Relaxed structures from a DFT study of S on O's site in HfZrO4 (P-1)

They can include metastable forms and reference structures, such as a clean host or a free molecule. Learned potentials proposed many of the starting structures, and made any amorphous part.

A periodic cell (Hf12O47SZr12, charge -1, net moment 1 μB), relaxed in DD-RSH-CAM:
72
Lattice="-6.0065 5.1987 -5.2178 -6.0416 -5.2094 -5.2139 -3.3502 0.0228 10.493" pbc="T T T"
O -8.602 -0.974 -7.128
Zr -10.25 0.212 -6.727
Hf -7.415 -2.409 -6.345
Hf -7.409 2.751 -6.309
O -8.915 1.488 -5.679
O -10.956 -1.292 -5.291
O -6.328 -3.928 -5.133
O -11.402 1.293 -5.078
O -6.195 1.277 -5.033
O -8.155 -1.67 -4.442
O -8.135 3.523 -4.446
Hf -9.83 -2.815 -4.09
Hf -9.815 2.361 -4.076
Zr -12.055 -0.221 -3.669
Zr -6.986 -0.167 -3.685
O -8.587 0.98 -3.208
O -5.42 -1.281 -2.761
O -10.498 -1.331 -2.694
O -5.371 3.841 -2.721
O -5.843 -3.847 -2.533
O -10.95 1.34 -2.439
O -5.802 1.351 -2.444
O -12.832 -0.935 -1.815
O -7.704 -0.93 -1.816
O -2.538 -0.843 -1.795
O -7.671 4.276 -1.824
Zr -14.522 0.202 -1.471
Zr -4.233 0.242 -1.496
Zr -9.355 0.23 -1.438
Hf -6.477 -2.396 -1.096
Hf -6.462 2.822 -1.054
O -8.165 -3.537 -0.744
O -8.116 1.678 -0.685
O -3.047 1.714 -0.73
O -10.031 -1.323 -0.093
O -4.901 -1.296 -0.133
O -10.41 1.23 0.158
O -5.335 1.268 0.151
O -7.246 -1.693 0.742
O -12.396 -1.645 0.765
O -7.237 3.535 0.805
Hf -8.918 -2.843 1.116
Hf -8.889 2.368 1.166
Zr -6.018 -0.249 1.504
Zr -0.902 -0.225 1.514
Zr -11.097 -0.302 1.565
O -7.725 -4.283 1.9
O -7.615 0.93 1.882
O -2.588 0.916 1.867
S -12.281 1.762 2.224
O -9.575 -1.375 2.518
O -4.456 -1.328 2.532
O -9.606 3.87 2.515
O -10.055 -3.861 2.774
O -4.891 1.344 2.774
O -9.806 1.311 2.865
O -6.814 -1.021 3.272
Zr -3.34 0.207 3.732
Zr -8.372 0.213 3.779
Hf -5.61 -2.365 4.184
Hf -5.562 2.827 4.159
O -7.204 1.666 4.538
O -7.295 -3.53 4.555
O -4.06 -1.31 5.147
O -9.244 -1.237 5.1
O -9.15 3.943 5.137
O -4.445 1.256 5.387
O -6.565 -1.335 5.794
Hf -8.221 -2.67 6.262
Hf -8.03 2.416 6.38
Zr -5.187 -0.217 6.778
O -6.797 1.025 7.186

A periodic cell (Hf12O47SZr12, charge +6), relaxed in HSE06:
72
Lattice="-6.0065 5.1987 -5.2178 -6.0416 -5.2094 -5.2139 -3.3502 0.0228 10.493" pbc="T T T"
O -8.582 -0.75 -7.145
Zr -10.412 -0.06 -6.656
O -9.127 1.918 -6.73
Hf -7.507 -2.381 -6.361
Hf -7.139 3.056 -6.15
O -11.011 -1.354 -5.275
O -6.434 -3.898 -5.172
O -6.281 1.324 -5.207
O -11.217 1.251 -5.135
O -8.162 -1.733 -4.476
O -8.126 3.416 -4.434
Hf -5.097 -2.725 -4.253
Hf -9.849 -2.84 -4.121
Hf -9.899 2.47 -4.021
Zr -12.051 -0.241 -3.654
Zr -7.006 -0.161 -3.708
O -8.71 0.887 -3.503
O -10.49 -1.379 -2.726
O -5.413 -1.374 -2.723
O -5.319 3.794 -2.663
O -5.643 -3.957 -2.621
O -5.821 1.318 -2.54
O -10.953 1.361 -2.483
O -7.669 -0.902 -1.823
O -7.663 4.271 -1.803
O -12.734 -0.854 -1.73
O -2.362 -0.687 -1.651
Zr -9.367 0.152 -1.546
Zr -4.241 0.17 -1.518
Zr -14.417 0.272 -1.453
Hf -6.446 -2.378 -1.068
Hf -6.499 2.72 -1.09
O -3.186 1.837 -0.901
O -8.24 1.734 -0.8
O -8.07 -3.569 -0.74
O -9.978 -1.384 -0.152
O -4.864 -1.304 -0.094
O -10.532 1.174 0.118
O -5.418 1.232 0.132
O -7.185 -1.698 0.786
O -7.253 3.506 0.791
O -12.337 -1.794 0.856
Hf -8.893 2.459 1.031
Hf -8.844 -2.844 1.08
Zr -11.01 -0.46 1.382
Zr -6.061 -0.178 1.543
Zr -0.954 -0.222 1.587
O -2.631 0.889 1.845
O -7.923 0.873 1.903
O -7.653 -4.216 1.959
S -12.005 1.75 2.349
O -9.578 -1.333 2.511
O -4.508 -1.349 2.557
O -10.484 1.626 2.604
O -9.443 3.904 2.625
O -10.036 -3.808 2.731
O -4.954 1.316 2.746
O -6.767 -0.946 3.609
Zr -3.357 0.219 3.743
Zr -8.369 0.174 3.789
Hf -5.539 -2.509 4.132
Hf -5.571 2.762 4.115
O -7.293 1.748 4.465
O -7.259 -3.468 4.763
O -9.239 -1.237 5.138
O -4.217 -1.332 5.238
O -9.03 4.042 5.287
O -4.396 1.266 5.357
Hf -8.011 2.326 6.369
O -6.256 -2.197 6.785
Zr -5.023 -0.071 6.907
O -6.89 0.711 6.973

A periodic cell (Hf12O47SZr12, charge +5, atomic moments summing to 0.8 μB), relaxed in HSE06:
72
Lattice="-6.0065 5.1987 -5.2178 -6.0416 -5.2094 -5.2139 -3.3502 0.0228 10.493" pbc="T T T"
O -8.612 -0.795 -7.155
Zr -10.4 -0.006 -6.636
Hf -7.492 -2.399 -6.371
O -9.089 1.813 -6.413
O -10.996 -1.339 -5.267
O -6.411 -3.938 -5.185
O -11.28 1.262 -5.102
O -6.179 1.281 -5.07
O -8.111 3.464 -4.568
O -8.188 -1.703 -4.507
Hf -5.044 -2.744 -4.277
Hf -9.847 -2.852 -4.086
Hf -9.861 2.465 -4.084
Zr -7.017 -0.202 -3.706
Zr -12.063 -0.229 -3.634
O -8.674 0.933 -3.473
S -3.102 -2.592 -2.668
O -10.49 -1.355 -2.701
O -5.429 -1.342 -2.745
O -5.302 3.828 -2.676
O -5.671 -3.952 -2.604
O -5.841 1.345 -2.469
O -10.951 1.359 -2.428
O -2.705 -1.253 -1.976
O -7.67 4.237 -1.869
O -12.809 -0.926 -1.787
O -7.697 -0.923 -1.847
Zr -14.463 0.236 -1.456
Zr -9.373 0.205 -1.508
Zr -4.389 0.274 -1.493
Hf -6.479 -2.391 -1.078
Hf -6.543 2.774 -1.034
O -3.088 1.676 -0.805
O -8.081 -3.577 -0.73
O -8.208 1.691 -0.721
O -9.98 -1.288 -0.097
O -4.888 -1.284 -0.13
O -10.505 1.269 0.218
O -5.395 1.263 0.15
O -7.197 -1.695 0.757
O -12.319 -1.641 0.842
O -7.285 3.549 0.798
Hf -8.849 -2.817 1.092
Hf -8.906 2.395 1.155
Zr -10.945 -0.303 1.52
Zr -0.932 -0.259 1.529
Zr -6.023 -0.219 1.563
O -2.578 0.906 1.843
O -7.704 0.898 1.894
O -7.684 -4.206 1.978
O -9.561 -1.384 2.52
O -4.447 -1.358 2.521
O -9.605 3.895 2.617
O -10.086 -3.867 2.753
O -9.978 1.335 2.806
O -4.902 1.335 2.766
O -6.769 -0.995 3.5
Zr -3.33 0.211 3.716
Zr -8.379 0.219 3.761
Hf -5.544 2.834 4.149
Hf -5.555 -2.458 4.205
Hf -10.386 2.774 4.311
O -7.218 1.709 4.537
O -7.234 -3.613 4.789
O -9.239 -1.263 5.108
O -4.084 -1.278 5.165
O -9.026 3.962 5.231
O -4.397 1.313 5.345
O -6.338 -1.736 6.253
Hf -7.918 2.399 6.409
Zr -5.021 -0.054 6.73
O -6.794 0.887 7.154

A periodic cell (Hf12O47SZr12, charge +4), relaxed in HSE06:
72
Lattice="-6.0065 5.1987 -5.2178 -6.0416 -5.2094 -5.2139 -3.3502 0.0228 10.493" pbc="T T T"
O -8.61 -0.801 -7.157
Zr -10.389 0.046 -6.623
Hf -7.48 -2.407 -6.359
O -9.081 1.786 -6.292
O -10.986 -1.322 -5.276
O -6.387 -3.92 -5.16
O -11.324 1.262 -5.086
O -6.181 1.289 -5.064
O -8.11 3.475 -4.558
O -8.193 -1.696 -4.507
Hf -4.994 -2.709 -4.243
Hf -9.844 -2.852 -4.089
Hf -9.846 2.457 -4.124
Zr -7.018 -0.194 -3.716
Zr -12.064 -0.229 -3.626
O -8.682 0.934 -3.459
O -10.493 -1.36 -2.696
O -5.456 -1.309 -2.749
O -5.292 3.858 -2.688
O -5.678 -3.923 -2.581
O -5.848 1.367 -2.472
O -10.96 1.349 -2.417
O -2.769 -1.203 -1.97
O -7.658 4.249 -1.868
O -12.824 -0.946 -1.79
O -7.714 -0.922 -1.847
Zr -9.372 0.214 -1.505
Zr -4.384 0.274 -1.507
Zr -14.476 0.231 -1.43
Hf -6.486 -2.384 -1.089
Hf -6.534 2.789 -1.039
O -3.08 1.672 -0.794
O -8.093 -3.575 -0.736
O -8.2 1.697 -0.722
O -9.98 -1.292 -0.094
O -4.912 -1.279 -0.134
O -5.389 1.276 0.148
O -10.495 1.272 0.241
O -7.217 -1.701 0.75
O -12.329 -1.619 0.827
O -7.281 3.547 0.797
Hf -8.852 -2.84 1.098
Hf -8.893 2.38 1.168
Zr -10.938 -0.308 1.536
Zr -0.925 -0.254 1.509
Zr -6.013 -0.236 1.549
O -2.576 0.911 1.84
O -7.662 0.905 1.888
O -7.695 -4.221 1.985
O -9.564 -1.423 2.519
O -4.427 -1.366 2.507
S -12.347 2.604 2.557
O -9.619 3.862 2.601
O -10.1 -3.897 2.772
O -9.892 1.258 2.832
O -4.898 1.332 2.767
O -6.765 -1.026 3.449
Zr -3.332 0.203 3.712
Zr -8.354 0.211 3.78
Hf -5.562 -2.452 4.213
Hf -5.542 2.834 4.154
Hf -10.454 2.733 4.258
O -7.196 1.695 4.55
O -7.22 -3.64 4.803
O -9.237 -1.26 5.107
O -4.079 -1.281 5.16
O -9.059 3.943 5.2
O -4.406 1.304 5.358
O -6.417 -1.661 6.147
Hf -7.94 2.421 6.401
Zr -5.051 -0.083 6.735
O -6.796 0.934 7.158

A periodic cell (Hf12O47SZr12, charge +3, atomic moments summing to 0.7 μB), relaxed in HSE06:
72
Lattice="-6.0065 5.1987 -5.2178 -6.0416 -5.2094 -5.2139 -3.3502 0.0228 10.493" pbc="T T T"
O -8.516 -0.785 -7.138
Zr -10.292 0.136 -6.598
Hf -7.412 -2.397 -6.311
Hf -7.418 2.816 -6.296
O -9.103 1.704 -6.053
O -10.923 -1.272 -5.265
O -6.32 -3.886 -5.132
O -11.401 1.269 -5.052
O -6.268 1.255 -5.082
O -8.145 -1.691 -4.458
O -8.137 3.469 -4.406
Hf -4.84 -2.617 -4.173
Hf -9.828 -2.816 -4.099
Hf -4.81 2.329 -4.09
Hf -9.843 2.412 -4.103
Zr -7 -0.191 -3.663
Zr -12.044 -0.198 -3.606
O -8.685 0.9 -3.375
O -10.475 -1.354 -2.659
O -5.398 -1.294 -2.701
O -5.292 3.863 -2.706
O -5.565 -3.84 -2.549
O -5.854 1.371 -2.469
O -10.961 1.363 -2.404
O -7.681 -0.901 -1.771
O -2.529 -0.84 -1.782
O -7.595 4.344 -1.797
O -12.811 -0.93 -1.737
Zr -14.605 0.174 -1.482
Zr -9.349 0.246 -1.465
Zr -4.251 0.241 -1.489
Hf -6.456 -2.374 -1.043
Hf -6.462 2.823 -1.045
O -8.149 1.761 -0.75
O -3.083 1.792 -0.81
O -8.141 -3.502 -0.741
O -4.908 -1.273 -0.094
O -10.042 -1.28 -0.022
O -10.39 1.311 0.2
O -5.355 1.283 0.159
S -13.006 0.041 0.556
O -7.21 -1.722 0.825
O -7.185 3.516 0.834
O -12.486 -1.509 0.887
Hf -8.889 -2.861 1.125
Hf -8.863 2.461 1.139
Zr -0.908 -0.224 1.511
Zr -6.023 -0.218 1.556
Zr -10.764 -0.17 1.658
O -2.576 0.925 1.833
O -7.761 -4.311 1.922
O -7.752 0.889 1.884
O -4.442 -1.341 2.532
O -9.592 3.88 2.549
O -9.456 -1.396 2.604
O -10.119 -3.841 2.761
O -10.01 1.371 2.813
O -4.905 1.361 2.761
O -6.716 -0.871 3.529
Zr -3.317 0.226 3.731
Zr -8.37 0.281 3.821
Hf -5.498 2.788 4.13
Hf -5.521 -2.366 4.208
O -7.248 -3.498 4.572
O -7.232 1.778 4.555
O -9.156 -1.241 5.183
O -4.024 -1.239 5.164
O -9.226 3.882 5.159
O -4.469 1.32 5.371
O -6.331 -1.821 6.174
Zr -5.172 -0.182 6.796
O -6.884 0.935 7.076

A periodic cell (Hf12O47SZr12, charge +2), relaxed in HSE06:
72
Lattice="-6.0065 5.1987 -5.2178 -6.0416 -5.2094 -5.2139 -3.3502 0.0228 10.493" pbc="T T T"
O -8.556 -0.766 -7.122
Zr -10.322 0.156 -6.6
Hf -7.422 -2.387 -6.318
Hf -7.403 2.779 -6.291
O -9.123 1.725 -6.051
O -10.941 -1.271 -5.269
O -6.347 -3.854 -5.137
O -6.256 1.276 -5.094
O -11.404 1.271 -5.031
O -8.147 -1.667 -4.452
O -8.136 3.48 -4.408
Hf -9.831 -2.8 -4.083
Hf -4.873 -2.589 -4.107
Hf -9.846 2.419 -4.107
Zr -6.983 -0.144 -3.677
Zr -12.062 -0.22 -3.6
O -8.678 0.917 -3.385
O -10.477 -1.336 -2.66
O -5.403 -1.261 -2.677
O -5.255 3.926 -2.736
O -5.656 -3.793 -2.483
O -5.821 1.415 -2.471
O -10.958 1.387 -2.41
O -12.826 -0.952 -1.758
O -7.675 -0.882 -1.779
O -2.518 -0.849 -1.764
O -7.587 4.341 -1.815
Zr -14.611 0.112 -1.482
Zr -9.358 0.237 -1.479
Zr -4.245 0.246 -1.481
Hf -6.474 -2.355 -1.024
Hf -6.47 2.826 -1.049
O -8.15 1.749 -0.752
O -3.094 1.806 -0.812
O -8.13 -3.504 -0.724
O -9.974 -1.289 -0.057
O -4.912 -1.262 -0.078
O -10.415 1.283 0.176
O -5.357 1.293 0.173
S -13.104 0.499 0.558
O -7.215 -1.717 0.846
O -7.218 3.517 0.822
O -12.239 -1.852 0.954
Hf -8.901 -2.87 1.143
Hf -8.884 2.408 1.139
Zr -0.893 -0.215 1.497
Zr -10.9 -0.283 1.558
Zr -6.025 -0.205 1.571
O -2.572 0.941 1.835
O -7.742 0.891 1.881
O -7.75 -4.296 1.951
O -4.431 -1.324 2.541
O -9.506 -1.408 2.589
O -9.588 3.845 2.556
O -10.12 -3.868 2.77
O -10.056 1.33 2.778
O -4.9 1.362 2.78
O -6.749 -0.908 3.513
Zr -3.307 0.249 3.73
Zr -8.442 0.266 3.79
Hf -5.472 -2.318 4.19
Hf -5.547 2.803 4.208
O -7.264 1.743 4.504
O -7.222 -3.507 4.589
O -4.006 -1.258 5.159
O -9.173 -1.23 5.176
O -9.216 3.88 5.16
O -4.429 1.267 5.373
O -6.344 -1.802 6.148
Hf -8.015 2.411 6.385
Zr -5.176 -0.196 6.804
O -6.916 0.838 7.068

A periodic cell (Hf12O47SZr12, charge +1, atomic moments summing to 0.8 μB), relaxed in HSE06:
72
Lattice="-6.0065 5.1987 -5.2178 -6.0416 -5.2094 -5.2139 -3.3502 0.0228 10.493" pbc="T T T"
O -8.527 -0.8 -7.077
Zr -10.297 0.177 -6.643
Hf -7.413 -2.397 -6.321
Hf -7.368 2.805 -6.297
O -9.102 1.732 -6.062
O -10.927 -1.263 -5.286
O -6.384 -3.853 -5.111
O -6.243 1.3 -5.091
O -11.387 1.267 -5.046
O -8.136 -1.693 -4.425
O -8.121 3.48 -4.41
Hf -4.87 -2.588 -4.169
Hf -9.825 -2.807 -4.091
Hf -9.842 2.422 -4.117
Zr -6.976 -0.145 -3.679
Zr -12.046 -0.223 -3.614
O -8.679 0.914 -3.394
O -10.462 -1.346 -2.671
O -5.399 -1.27 -2.696
O -5.285 3.872 -2.704
O -5.733 -3.789 -2.466
O -5.82 1.395 -2.472
O -10.968 1.375 -2.429
O -7.664 -0.862 -1.767
O -2.516 -0.855 -1.771
O -7.596 4.341 -1.791
O -12.757 -0.877 -1.694
Zr -9.368 0.243 -1.482
Zr -4.246 0.232 -1.498
Zr -14.508 0.205 -1.407
Hf -6.483 -2.365 -1.04
Hf -6.459 2.82 -1.048
O -8.168 1.762 -0.767
O -3.095 1.796 -0.821
O -8.151 -3.494 -0.745
O -9.95 -1.296 -0.062
O -4.911 -1.265 -0.093
O -10.448 1.262 0.164
O -5.359 1.289 0.161
O -7.195 -1.754 0.869
O -7.191 3.473 0.851
O -12.164 -1.941 0.961
S -13.173 0.441 0.973
Hf -8.894 -2.884 1.146
Hf -8.909 2.419 1.129
Zr -0.888 -0.206 1.514
Zr -10.898 -0.303 1.556
Zr -6.029 -0.201 1.566
O -7.768 0.872 1.842
O -2.599 0.906 1.825
O -7.771 -4.369 1.888
O -4.446 -1.341 2.532
O -9.488 -1.412 2.591
O -9.569 3.845 2.565
O -10.096 -3.868 2.778
O -10.057 1.335 2.771
O -4.904 1.364 2.771
O -6.705 -0.799 3.52
Zr -3.33 0.221 3.732
Zr -8.441 0.279 3.774
Hf -5.572 -2.36 4.189
Hf -5.531 2.801 4.206
O -7.405 -3.275 4.373
O -7.287 1.796 4.468
O -4.022 -1.281 5.162
O -9.2 -1.192 5.164
O -9.187 3.921 5.165
O -4.421 1.246 5.367
O -6.345 -1.788 6.137
Hf -7.992 2.408 6.381
Zr -5.141 -0.21 6.81
O -6.913 0.821 7.051

A periodic cell (Hf12O47SZr12), relaxed in HSE06:
72
Lattice="-6.0065 5.1987 -5.2178 -6.0416 -5.2094 -5.2139 -3.3502 0.0228 10.493" pbc="T T T"
O -8.49 -0.83 -7.023
Zr -10.268 0.172 -6.674
Hf -7.388 -2.406 -6.319
Hf -7.343 2.822 -6.288
O -9.08 1.733 -6.05
O -10.921 -1.278 -5.285
O -6.362 -3.861 -5.112
O -11.381 1.266 -5.053
O -6.234 1.311 -5.086
O -8.117 -1.723 -4.402
O -8.104 3.483 -4.409
Hf -9.814 -2.817 -4.097
Hf -9.827 2.416 -4.128
Zr -6.963 -0.158 -3.68
Zr -12.039 -0.226 -3.635
O -8.67 0.903 -3.398
O -10.455 -1.351 -2.678
O -5.382 -1.302 -2.713
O -5.357 3.771 -2.649
O -5.823 1.336 -2.464
O -5.83 -3.807 -2.441
O -10.962 1.366 -2.447
O -7.654 -0.86 -1.763
O -2.516 -0.876 -1.794
O -7.613 4.337 -1.763
O -12.718 -0.827 -1.664
Zr -9.372 0.239 -1.483
Zr -4.24 0.219 -1.508
Zr -14.457 0.262 -1.396
Hf -6.486 -2.381 -1.047
Hf -6.453 2.803 -1.046
O -8.175 -3.477 -0.753
O -8.18 1.758 -0.774
O -3.08 1.776 -0.822
O -9.948 -1.294 -0.068
O -4.907 -1.271 -0.102
O -10.469 1.259 0.152
O -5.354 1.279 0.152
O -12.151 -1.96 0.95
O -7.184 -1.771 0.884
O -7.18 3.446 0.868
Hf -8.923 2.417 1.121
Hf -8.894 -2.88 1.15
S -13.185 0.487 1.3
Zr -0.852 -0.2 1.543
Zr -10.929 -0.309 1.552
Zr -6.028 -0.2 1.557
O -7.783 -4.407 1.842
O -7.777 0.86 1.818
O -2.601 0.883 1.819
O -4.451 -1.349 2.521
O -9.484 -1.409 2.583
O -9.561 3.845 2.563
O -10.09 -3.868 2.772
O -10.054 1.343 2.77
O -4.902 1.368 2.758
O -6.678 -0.74 3.514
Zr -3.331 0.212 3.728
Zr -8.444 0.28 3.758
O -7.459 -3.192 4.245
Hf -5.614 -2.369 4.164
Hf -5.528 2.804 4.203
O -7.3 1.822 4.443
O -9.207 -1.17 5.149
O -4.019 -1.287 5.157
O -9.147 3.95 5.177
O -4.425 1.243 5.361
O -6.344 -1.757 6.086
Hf -8.187 -2.573 6.279
Hf -7.987 2.412 6.382
Zr -5.12 -0.213 6.801
O -6.903 0.822 7.044

A periodic cell (Hf12O47SZr12, charge -1, atomic moments summing to 0.7 μB), relaxed in HSE06:
72
Lattice="-6.0065 5.1987 -5.2178 -6.0416 -5.2094 -5.2139 -3.3502 0.0228 10.493" pbc="T T T"
O -8.589 -0.965 -7.102
Zr -10.259 0.22 -6.732
Hf -7.411 -2.409 -6.337
Hf -7.411 2.746 -6.31
O -8.924 1.502 -5.691
O -10.945 -1.296 -5.287
O -6.333 -3.922 -5.139
O -11.406 1.294 -5.087
O -6.202 1.281 -5.044
O -8.15 -1.695 -4.421
O -8.131 3.501 -4.428
Hf -9.834 -2.816 -4.094
Hf -9.818 2.361 -4.078
Zr -12.048 -0.223 -3.667
Zr -6.978 -0.171 -3.683
O -8.611 0.96 -3.232
O -5.403 -1.293 -2.754
O -10.48 -1.341 -2.686
O -5.347 3.836 -2.717
O -5.858 -3.839 -2.535
O -5.822 1.362 -2.452
O -10.969 1.35 -2.444
O -12.812 -0.923 -1.792
O -7.679 -0.911 -1.785
O -2.524 -0.845 -1.776
O -7.645 4.295 -1.798
Zr -14.527 0.201 -1.472
Zr -4.239 0.242 -1.5
Zr -9.362 0.231 -1.438
Hf -6.474 -2.395 -1.091
Hf -6.455 2.822 -1.05
O -8.172 -3.512 -0.761
O -8.126 1.708 -0.707
O -3.052 1.732 -0.744
O -10.026 -1.324 -0.083
O -4.891 -1.304 -0.127
O -5.344 1.274 0.142
O -10.424 1.247 0.156
O -12.396 -1.658 0.78
O -7.238 -1.721 0.761
O -7.226 3.51 0.821
Hf -8.923 -2.841 1.113
Hf -8.892 2.37 1.159
Zr -6.011 -0.25 1.504
Zr -0.895 -0.228 1.511
Zr -11.098 -0.291 1.575
O -7.644 0.911 1.85
O -2.607 0.902 1.841
O -7.748 -4.3 1.873
S -12.295 1.764 2.227
O -9.558 -1.381 2.526
O -4.435 -1.339 2.535
O -9.591 3.86 2.517
O -10.074 -3.851 2.768
O -4.91 1.354 2.767
O -9.822 1.319 2.856
O -6.792 -1.008 3.289
Zr -3.345 0.21 3.729
Zr -8.38 0.212 3.776
Hf -5.605 -2.364 4.185
Hf -5.558 2.828 4.165
O -7.294 -3.516 4.542
O -7.207 1.683 4.522
O -9.239 -1.243 5.108
O -9.146 3.933 5.139
O -4.051 -1.312 5.152
O -4.451 1.264 5.38
O -6.563 -1.352 5.801
Hf -8.213 -2.678 6.263
Hf -8.034 2.416 6.373
Zr -5.18 -0.22 6.778
O -6.815 1.014 7.166

A periodic cell (Hf12O47SZr12, charge -2), relaxed in HSE06:
72
Lattice="-6.0065 5.1987 -5.2178 -6.0416 -5.2094 -5.2139 -3.3502 0.0228 10.493" pbc="T T T"
O -8.613 -0.949 -7.119
Zr -10.28 0.233 -6.803
Hf -7.407 -2.399 -6.346
Hf -7.409 2.754 -6.297
O -8.938 1.511 -5.701
O -10.952 -1.278 -5.29
O -6.404 -3.912 -5.184
O -11.407 1.304 -5.082
O -6.207 1.257 -5.045
O -8.157 -1.689 -4.429
O -8.105 3.495 -4.413
Hf -9.829 -2.814 -4.104
Hf -9.794 2.36 -4.078
Zr -12.045 -0.213 -3.671
Zr -6.958 -0.2 -3.679
O -8.606 0.942 -3.24
O -10.478 -1.343 -2.692
O -5.399 -1.312 -2.746
O -5.353 3.78 -2.683
O -5.93 -3.816 -2.489
O -5.831 1.338 -2.45
O -10.962 1.352 -2.447
O -12.789 -0.901 -1.764
O -7.681 -0.908 -1.775
O -2.507 -0.817 -1.752
O -7.626 4.31 -1.779
Zr -4.239 0.236 -1.501
Zr -14.517 0.205 -1.439
Zr -9.366 0.23 -1.441
Hf -6.47 -2.385 -1.072
Hf -6.451 2.819 -1.045
O -8.184 -3.492 -0.753
O -3.079 1.763 -0.77
O -8.138 1.716 -0.712
O -10.036 -1.317 -0.088
O -4.885 -1.294 -0.111
O -10.438 1.258 0.15
O -5.348 1.275 0.142
O -12.375 -1.736 0.788
O -7.243 -1.718 0.783
O -7.217 3.496 0.843
Hf -8.938 -2.84 1.121
Hf -8.896 2.372 1.163
Zr -6.008 -0.245 1.511
Zr -0.815 -0.204 1.508
Zr -11.159 -0.269 1.561
O -7.652 0.902 1.836
O -2.6 0.908 1.831
O -7.754 -4.307 1.869
S -12.255 1.811 2.254
O -9.587 -1.369 2.519
O -4.429 -1.339 2.542
O -9.575 3.868 2.526
O -10.076 -3.841 2.755
O -4.91 1.351 2.758
O -9.816 1.327 2.855
O -6.781 -0.983 3.296
Zr -3.32 0.216 3.714
Zr -8.398 0.196 3.773
Hf -5.597 -2.348 4.186
Hf -5.558 2.814 4.164
O -7.305 -3.457 4.484
O -7.219 1.673 4.505
O -9.235 -1.26 5.11
O -9.127 3.896 5.136
O -4.027 -1.306 5.155
O -4.452 1.255 5.372
O -6.539 -1.365 5.807
Hf -8.198 -2.767 6.269
Hf -8.039 2.394 6.37
Zr -5.17 -0.229 6.783
O -6.828 0.984 7.156

A periodic cell (Hf12O47SZr12, charge +6), relaxed in DD-RSH-CAM:
72
Lattice="-6.0065 5.1987 -5.2178 -6.0416 -5.2094 -5.2139 -3.3502 0.0228 10.493" pbc="T T T"
O -8.589 -0.785 -7.159
Zr -10.408 -0.068 -6.662
O -9.118 1.898 -6.739
Hf -7.506 -2.384 -6.348
Hf -7.152 3.07 -6.147
O -11.032 -1.358 -5.285
O -6.423 -3.892 -5.16
O -6.276 1.331 -5.209
O -11.19 1.252 -5.136
O -8.186 -1.707 -4.492
O -8.146 3.444 -4.455
Hf -5.09 -2.725 -4.25
Hf -9.847 -2.839 -4.115
Hf -9.898 2.471 -4.019
Zr -12.062 -0.247 -3.659
Zr -7.01 -0.163 -3.704
O -8.684 0.924 -3.465
O -10.513 -1.376 -2.733
O -5.417 -1.372 -2.735
O -5.33 3.798 -2.676
O -5.621 -3.96 -2.629
O -5.814 1.318 -2.537
O -10.939 1.356 -2.478
O -12.767 -0.886 -1.762
O -7.681 -0.918 -1.85
O -7.672 4.253 -1.825
O -2.373 -0.69 -1.672
Zr -9.367 0.15 -1.542
Zr -4.237 0.181 -1.516
Zr -14.421 0.272 -1.456
Hf -6.445 -2.365 -1.071
Hf -6.506 2.722 -1.091
O -3.162 1.81 -0.859
O -8.218 1.696 -0.768
O -8.037 -3.589 -0.716
O -10 -1.386 -0.158
O -4.866 -1.303 -0.104
O -10.526 1.168 0.123
O -5.402 1.23 0.137
O -12.354 -1.776 0.822
O -7.195 -1.667 0.756
O -7.275 3.515 0.776
Hf -8.897 2.453 1.027
Hf -8.831 -2.84 1.078
Zr -11.015 -0.474 1.386
Zr -6.065 -0.173 1.544
Zr -0.952 -0.218 1.59
O -7.937 0.885 1.934
O -2.607 0.918 1.871
O -7.637 -4.192 1.982
S -11.991 1.75 2.359
O -4.526 -1.352 2.546
O -9.586 -1.341 2.505
O -10.494 1.645 2.607
O -9.462 3.912 2.618
O -10.029 -3.812 2.741
O -4.947 1.311 2.752
O -6.776 -0.963 3.595
Zr -3.345 0.227 3.74
Zr -8.363 0.164 3.796
Hf -5.541 -2.513 4.125
Hf -5.579 2.767 4.111
O -7.268 1.711 4.489
O -7.261 -3.468 4.759
O -9.25 -1.239 5.145
O -4.228 -1.336 5.231
O -9.054 4.053 5.283
O -4.36 1.26 5.36
Hf -8.01 2.324 6.361
O -6.26 -2.224 6.796
Zr -5.012 -0.057 6.91
O -6.866 0.753 7.004
